Relaxed structures from a DFT study of the reaction AsH2* + H* → AsH* + H2(g) (elimination from an adsorbed fragment; the group's H leaves with the other site's H) at the two atoms of one dimer (Ge-AsH2 and Ge-H) on otherwise H-covered Si(001)-2×1

They can include metastable forms and reference structures, such as a clean host or a free molecule. Learned potentials proposed many of the starting structures, and made any amorphous part.

A slab (AsGe2H49Si110), relaxed in r2SCAN+rVV10 with the first 64 atoms held:
162
Lattice="15.3748 0 0 0 15.3748 0 0 0 25" pbc="T T F"
H 1.922 0.789 6
H 5.766 0.789 6
H 9.609 0.789 6
H 13.453 0.789 6
H 1.922 3.055 6
H 5.766 3.055 6
H 9.609 3.055 6
H 13.453 3.055 6
H 1.922 4.633 6
H 5.766 4.633 6
H 9.609 4.633 6
H 13.453 4.633 6
H 1.922 6.899 6
H 5.766 6.899 6
H 9.609 6.899 6
H 13.453 6.899 6
H 1.922 8.476 6
H 5.766 8.476 6
H 9.609 8.476 6
H 13.453 8.476 6
H 1.922 10.742 6
H 5.766 10.742 6
H 9.609 10.742 6
H 13.453 10.742 6
H 1.922 12.32 6
H 5.766 12.32 6
H 9.609 12.32 6
H 13.453 12.32 6
H 1.922 14.586 6
H 5.766 14.586 6
H 9.609 14.586 6
H 13.453 14.586 6
Si 1.922 1.922 6.968
Si 5.766 1.922 6.968
Si 9.609 1.922 6.968
Si 13.453 1.922 6.968
Si 1.922 5.766 6.968
Si 5.766 5.766 6.968
Si 9.609 5.766 6.968
Si 13.453 5.766 6.968
Si 1.922 9.609 6.968
Si 5.766 9.609 6.968
Si 9.609 9.609 6.968
Si 13.453 9.609 6.968
Si 1.922 13.453 6.968
Si 5.766 13.453 6.968
Si 9.609 13.453 6.968
Si 13.453 13.453 6.968
Si 0 1.922 8.327
Si 3.844 1.922 8.327
Si 7.687 1.922 8.327
Si 11.531 1.922 8.327
Si 0 5.766 8.327
Si 3.844 5.766 8.327
Si 7.687 5.766 8.327
Si 11.531 5.766 8.327
Si 0 9.609 8.327
Si 3.844 9.609 8.327
Si 7.687 9.609 8.327
Si 11.531 9.609 8.327
Si 0 13.453 8.327
Si 3.844 13.453 8.327
Si 7.687 13.453 8.327
Si 11.531 13.453 8.327
Si 3.876 0 9.684
Si 7.654 0 9.683
Si 11.565 0 9.683
Si 15.342 0 9.684
Si 3.875 3.843 9.682
Si 7.655 3.844 9.684
Si 11.563 3.843 9.684
Si 15.343 3.843 9.683
Si 3.877 7.687 9.685
Si 7.657 7.687 9.686
Si 11.563 7.687 9.686
Si 15.341 7.688 9.685
Si 3.875 11.532 9.682
Si 7.655 11.531 9.684
Si 11.564 11.532 9.684
Si 15.343 11.532 9.683
Si 1.922 0 10.958
Si 9.609 0 10.956
Si 1.922 3.844 10.958
Si 9.61 3.845 10.96
Si 1.922 7.687 10.959
Si 9.61 7.687 10.965
Si 1.922 11.531 10.958
Si 9.61 11.53 10.96
Si 5.765 0 11.124
Si 13.453 0 11.125
Si 5.763 3.841 11.122
Si 13.455 3.841 11.123
Si 5.767 7.687 11.127
Si 13.451 7.687 11.129
Si 5.763 11.533 11.122
Si 13.455 11.534 11.122
Si 1.922 1.922 12.274
Si 9.609 1.921 12.272
Si 1.922 5.765 12.275
Si 9.611 5.764 12.282
Si 1.923 9.609 12.275
Si 9.612 9.61 12.281
Si 1.922 13.453 12.274
Si 9.609 13.454 12.273
Si 5.764 1.921 12.526
Si 13.453 1.921 12.527
Si 5.76 5.761 12.524
Si 13.456 5.76 12.525
Si 5.761 9.614 12.524
Si 13.457 9.615 12.525
Si 5.764 13.453 12.526
Si 13.453 13.453 12.527
Si 0.109 1.922 13.768
Si 3.734 1.922 13.768
Si 7.795 1.917 13.764
Si 11.421 1.916 13.766
Si 7.788 5.742 13.761
Si 11.43 5.739 13.767
Si 0.11 5.764 13.767
Si 3.733 5.765 13.77
Si 0.11 9.61 13.767
Si 3.734 9.609 13.77
Si 7.789 9.633 13.759
Si 11.43 9.634 13.767
Si 0.11 13.452 13.768
Si 3.734 13.452 13.767
Si 7.795 13.458 13.765
Si 11.422 13.458 13.766
Si 0.718 0 14.987
Si 3.126 0 14.987
Si 8.404 0 14.987
Si 10.812 0 14.987
Si 0.718 3.843 14.989
Si 3.126 3.843 14.988
Si 8.402 3.832 14.988
Si 10.811 3.829 14.991
Si 0.716 7.687 14.986
Si 3.125 7.687 14.99
Ge 8.36 7.689 15.035
Ge 10.856 7.687 15.029
Si 0.718 11.531 14.988
Si 3.127 11.531 14.988
Si 8.402 11.543 14.987
Si 10.812 11.544 14.991
H 0.182 -0.001 16.38
H 3.662 0 16.381
H 7.866 0 16.38
H 11.349 0 16.38
H 0.181 3.843 16.382
H 3.662 3.843 16.382
H 7.863 3.83 16.381
H 11.347 3.83 16.385
H 0.179 7.686 16.379
H 3.654 7.687 16.385
H 0.182 11.53 16.381
H 3.662 11.532 16.382
H 7.863 11.54 16.38
H 11.348 11.543 16.384
H 11.398 7.687 16.466
As 7.308 7.7 17.237
H 8.137 6.515 17.704
H 8.325 8.684 17.79

A slab (AsGe2H47Si110), relaxed in r2SCAN+rVV10 with the first 64 atoms held:
160
Lattice="15.3748 0 0 0 15.3748 0 0 0 25" pbc="T T F"
H 1.922 0.789 6
H 5.766 0.789 6
H 9.609 0.789 6
H 13.453 0.789 6
H 1.922 3.055 6
H 5.766 3.055 6
H 9.609 3.055 6
H 13.453 3.055 6
H 1.922 4.633 6
H 5.766 4.633 6
H 9.609 4.633 6
H 13.453 4.633 6
H 1.922 6.899 6
H 5.766 6.899 6
H 9.609 6.899 6
H 13.453 6.899 6
H 1.922 8.476 6
H 5.766 8.476 6
H 9.609 8.476 6
H 13.453 8.476 6
H 1.922 10.742 6
H 5.766 10.742 6
H 9.609 10.742 6
H 13.453 10.742 6
H 1.922 12.32 6
H 5.766 12.32 6
H 9.609 12.32 6
H 13.453 12.32 6
H 1.922 14.586 6
H 5.766 14.586 6
H 9.609 14.586 6
H 13.453 14.586 6
Si 1.922 1.922 6.968
Si 5.766 1.922 6.968
Si 9.609 1.922 6.968
Si 13.453 1.922 6.968
Si 1.922 5.766 6.968
Si 5.766 5.766 6.968
Si 9.609 5.766 6.968
Si 13.453 5.766 6.968
Si 1.922 9.609 6.968
Si 5.766 9.609 6.968
Si 9.609 9.609 6.968
Si 13.453 9.609 6.968
Si 1.922 13.453 6.968
Si 5.766 13.453 6.968
Si 9.609 13.453 6.968
Si 13.453 13.453 6.968
Si 0 1.922 8.327
Si 3.844 1.922 8.327
Si 7.687 1.922 8.327
Si 11.531 1.922 8.327
Si 0 5.766 8.327
Si 3.844 5.766 8.327
Si 7.687 5.766 8.327
Si 11.531 5.766 8.327
Si 0 9.609 8.327
Si 3.844 9.609 8.327
Si 7.687 9.609 8.327
Si 11.531 9.609 8.327
Si 0 13.453 8.327
Si 3.844 13.453 8.327
Si 7.687 13.453 8.327
Si 11.531 13.453 8.327
Si 3.876 0 9.684
Si 7.653 0 9.683
Si 11.565 0 9.683
Si 15.342 0 9.684
Si 3.874 3.842 9.681
Si 7.655 3.844 9.685
Si 11.564 3.844 9.684
Si 15.343 3.843 9.683
Si 3.878 7.687 9.685
Si 7.657 7.687 9.687
Si 11.563 7.687 9.686
Si 15.342 7.687 9.685
Si 3.874 11.533 9.681
Si 7.655 11.53 9.685
Si 11.564 11.531 9.684
Si 15.343 11.532 9.683
Si 1.922 0 10.958
Si 9.609 0 10.954
Si 1.922 3.844 10.959
Si 9.611 3.845 10.961
Si 1.922 7.687 10.959
Si 9.612 7.687 10.966
Si 1.922 11.531 10.959
Si 9.612 11.531 10.961
Si 5.764 0 11.124
Si 13.454 0 11.125
Si 5.762 3.84 11.121
Si 13.454 3.84 11.123
Si 5.766 7.688 11.129
Si 13.451 7.687 11.128
Si 5.761 11.535 11.12
Si 13.454 11.534 11.123
Si 1.922 1.922 12.274
Si 9.609 1.92 12.271
Si 1.923 5.765 12.275
Si 9.608 5.769 12.286
Si 1.923 9.609 12.275
Si 9.609 9.607 12.283
Si 1.921 13.453 12.274
Si 9.608 13.455 12.272
Si 5.763 1.921 12.526
Si 13.453 1.92 12.527
Si 5.758 5.758 12.523
Si 13.457 5.761 12.525
Si 5.758 9.618 12.521
Si 13.457 9.613 12.525
Si 5.763 13.454 12.526
Si 13.453 13.454 12.527
Si 0.109 1.921 13.768
Si 3.734 1.922 13.768
Si 7.796 1.916 13.762
Si 11.421 1.913 13.764
Si 7.784 5.733 13.76
Si 11.433 5.739 13.771
Si 0.11 5.764 13.768
Si 3.733 5.765 13.771
Si 0.11 9.61 13.768
Si 3.734 9.61 13.771
Si 7.785 9.64 13.754
Si 11.433 9.634 13.771
Si 0.109 13.453 13.768
Si 3.734 13.453 13.768
Si 7.795 13.459 13.764
Si 11.42 13.46 13.764
Si 0.718 0 14.988
Si 3.126 0 14.987
Si 8.404 0.001 14.986
Si 10.811 -0.001 14.987
Si 0.717 3.843 14.988
Si 3.126 3.842 14.989
Si 8.404 3.828 14.99
Si 10.813 3.825 14.988
Si 0.716 7.687 14.986
Si 3.125 7.688 14.991
Ge 8.299 7.692 15.047
Ge 10.838 7.686 15.042
Si 0.718 11.532 14.988
Si 3.126 11.532 14.99
Si 8.402 11.545 14.987
Si 10.81 11.547 14.989
H 0.182 0 16.381
H 3.661 0.001 16.381
H 7.865 0.001 16.378
H 11.349 0 16.38
H 0.18 3.843 16.381
H 3.662 3.842 16.383
H 7.865 3.822 16.382
H 11.349 3.826 16.381
H 0.18 7.687 16.379
H 3.652 7.687 16.388
H 0.181 11.531 16.382
H 3.663 11.533 16.383
H 7.862 11.539 16.38
H 11.347 11.548 16.382
As 7.186 7.774 17.176
H 7.479 6.299 17.433

A slab (AsGe2H47Si110), relaxed in r2SCAN+rVV10 with the first 64 atoms held:
160
Lattice="15.3748 0 0 0 15.3748 0 0 0 25" pbc="T T F"
H 1.922 0.789 6
H 5.766 0.789 6
H 9.609 0.789 6
H 13.453 0.789 6
H 1.922 3.055 6
H 5.766 3.055 6
H 9.609 3.055 6
H 13.453 3.055 6
H 1.922 4.633 6
H 5.766 4.633 6
H 9.609 4.633 6
H 13.453 4.633 6
H 1.922 6.899 6
H 5.766 6.899 6
H 9.609 6.899 6
H 13.453 6.899 6
H 1.922 8.476 6
H 5.766 8.476 6
H 9.609 8.476 6
H 13.453 8.476 6
H 1.922 10.742 6
H 5.766 10.742 6
H 9.609 10.742 6
H 13.453 10.742 6
H 1.922 12.32 6
H 5.766 12.32 6
H 9.609 12.32 6
H 13.453 12.32 6
H 1.922 14.586 6
H 5.766 14.586 6
H 9.609 14.586 6
H 13.453 14.586 6
Si 1.922 1.922 6.968
Si 5.766 1.922 6.968
Si 9.609 1.922 6.968
Si 13.453 1.922 6.968
Si 1.922 5.766 6.968
Si 5.766 5.766 6.968
Si 9.609 5.766 6.968
Si 13.453 5.766 6.968
Si 1.922 9.609 6.968
Si 5.766 9.609 6.968
Si 9.609 9.609 6.968
Si 13.453 9.609 6.968
Si 1.922 13.453 6.968
Si 5.766 13.453 6.968
Si 9.609 13.453 6.968
Si 13.453 13.453 6.968
Si 0 1.922 8.327
Si 3.844 1.922 8.327
Si 7.687 1.922 8.327
Si 11.531 1.922 8.327
Si 0 5.766 8.327
Si 3.844 5.766 8.327
Si 7.687 5.766 8.327
Si 11.531 5.766 8.327
Si 0 9.609 8.327
Si 3.844 9.609 8.327
Si 7.687 9.609 8.327
Si 11.531 9.609 8.327
Si 0 13.453 8.327
Si 3.844 13.453 8.327
Si 7.687 13.453 8.327
Si 11.531 13.453 8.327
Si 3.876 0 9.683
Si 7.655 0 9.683
Si 11.564 0 9.684
Si 15.343 0 9.683
Si 3.874 3.843 9.682
Si 7.651 3.841 9.678
Si 11.567 3.841 9.678
Si 15.344 3.843 9.682
Si 3.881 7.687 9.689
Si 7.664 7.688 9.694
Si 11.555 7.687 9.694
Si 15.338 7.687 9.689
Si 3.874 11.532 9.682
Si 7.651 11.534 9.677
Si 11.567 11.533 9.678
Si 15.344 11.532 9.682
Si 9.609 3.836 10.939
Si 9.609 11.54 10.938
Si 1.922 0 10.958
Si 9.609 0 10.958
Si 1.922 3.844 10.959
Si 1.922 7.687 10.96
Si 9.609 7.687 10.992
Si 1.922 11.531 10.959
Si 5.765 0 11.124
Si 13.453 0 11.124
Si 5.763 3.84 11.12
Si 13.455 3.84 11.121
Si 5.774 7.687 11.136
Si 13.445 7.687 11.136
Si 5.763 11.535 11.12
Si 13.455 11.535 11.12
Si 1.922 1.922 12.274
Si 9.609 1.924 12.266
Si 9.609 5.737 12.282
Si 1.922 5.765 12.276
Si 1.922 9.609 12.276
Si 9.609 9.637 12.282
Si 1.922 13.453 12.274
Si 9.609 13.45 12.266
Si 5.763 1.922 12.526
Si 13.455 1.921 12.526
Si 5.763 5.754 12.531
Si 13.456 5.754 12.531
Si 5.761 9.62 12.53
Si 13.457 9.62 12.53
Si 5.763 13.454 12.525
Si 13.455 13.454 12.526
Si 0.11 1.922 13.768
Si 3.734 1.922 13.768
Si 7.797 1.914 13.76
Si 11.421 1.914 13.76
Si 7.794 5.697 13.77
Si 11.424 5.697 13.769
Si 0.11 5.764 13.771
Si 3.733 5.764 13.771
Si 0.111 9.611 13.771
Si 3.733 9.611 13.771
Si 7.793 9.682 13.767
Si 11.426 9.682 13.767
Si 0.11 13.453 13.768
Si 3.734 13.453 13.768
Si 7.797 13.462 13.76
Si 11.421 13.461 13.76
Ge 8.352 7.689 14.922
Ge 10.866 7.69 14.922
Si 0.718 0 14.987
Si 3.126 0 14.987
Si 8.406 0 14.98
Si 10.813 0 14.98
Si 0.718 3.842 14.99
Si 3.126 3.842 14.99
Si 8.406 3.805 15.016
Si 10.812 3.805 15.016
Si 0.717 7.687 14.989
Si 3.127 7.687 14.989
Si 0.718 11.533 14.99
Si 3.126 11.533 14.99
Si 8.407 11.571 15.016
Si 10.812 11.571 15.016
H 0.182 -0.001 16.381
H 3.661 0 16.381
H 7.867 -0.001 16.372
H 11.352 0 16.373
H 0.181 3.841 16.384
H 3.663 3.841 16.383
H 7.859 3.802 16.404
H 11.361 3.803 16.404
H 0.182 7.687 16.383
H 3.662 7.687 16.383
H 0.182 11.534 16.383
H 3.663 11.534 16.383
H 7.859 11.571 16.405
H 11.359 11.571 16.405
As 9.609 7.606 17.035
H 9.609 9.129 17.123
